Relaxed crystal structures

KAu3Cd4 (P4/mmm), relaxed in r2SCAN:
{"group": "P4/mmm", "cell": {"a": 4.566, "c": 9.367}, "sites": [["K", "1a", 0, 0, 0], ["Au", "1b", 0, 0, 0.5], ["Au", "2h", 0.5, 0.5, 0.1448], ["Cd", "4i", 0, 0.5, 0.324]]}

Au5Cd8 (I-43m), relaxed in r2SCAN:
{"group": "I-43m", "cell": {"a": 10.001}, "sites": [["Au", "8c", 0.1763, 0.1763, 0.1763], ["Au", "12e", 0.3586, 0, 0], ["Cd", "8c", 0.3914, 0.3914, 0.3914], ["Cd", "24g", 0.1868, 0.1868, 0.4642]]}

Au5Cd8 (I-42m), no spin, relaxed in r2SCAN:
{"group": "I-42m", "cell": {"a": 10.024, "c": 10.163}, "sites": [["Au", "8i", 0.1766, 0.1766, 0.1666], ["Au", "8i", 0.3947, 0.3947, 0.3929], ["Au", "4e", 0, 0, 0.3634], ["Cd", "8f", 0.3561, 0, 0], ["Cd", "8i", 0.1913, 0.1913, 0.4506], ["Cd", "16j", 0.4553, 0.2016, 0.1964]]}

K2Au7Cd12 (P-6), relaxed in r2SCAN:
{"group": "P-6", "cell": {"a": 11.022, "c": 4.537}, "sites": [["K", "1a", 0, 0, 0], ["K", "1d", "1/3", "2/3", 0.5], ["Au", "1e", "2/3", "1/3", 0], ["Au", "3j", 0.0386, 0.4588, 0], ["Au", "3k", 0.2493, 0.2325, 0.5], ["Cd", "3j", 0.1386, 0.7468, 0], ["Cd", "3j", 0.3764, 0.1952, 0], ["Cd", "3k", 0.027, 0.2869, 0.5], ["Cd", "3k", 0.5516, 0.4205, 0.5]]}

AuCd3 (P63cm), relaxed in r2SCAN:
{"group": "P6_3cm", "cell": {"a": 8.227, "c": 8.53}, "sites": [["Au", "6c", 0.3298, 0, 0], ["Cd", "2a", 0, 0, 0.0738], ["Cd", "4b", "1/3", "2/3", 0.4599], ["Cd", "6c", 0.298, 0, 0.3291], ["Cd", "6c", 0.364, 0, 0.6711]]}

Au4Cd9 (I4/mmm), relaxed in r2SCAN:
{"group": "I4/mmm", "cell": {"a": 6.717, "c": 12.546}, "sites": [["Au", "4c", 0, 0.5, 0], ["Au", "4e", 0, 0, 0.2262], ["Cd", "2a", 0, 0, 0], ["Cd", "16m", 0.2277, 0.2277, 0.3717]]}

K5Au4Cd4 (I4/m), relaxed in r2SCAN:
{"group": "I4/m", "cell": {"a": 12.992, "c": 4.639}, "sites": [["K", "2a", 0, 0, 0], ["K", "8h", 0.2922, 0.3591, 0], ["Au", "8h", 0.0448, 0.2699, 0], ["Cd", "8h", 0.1077, 0.5703, 0]]}
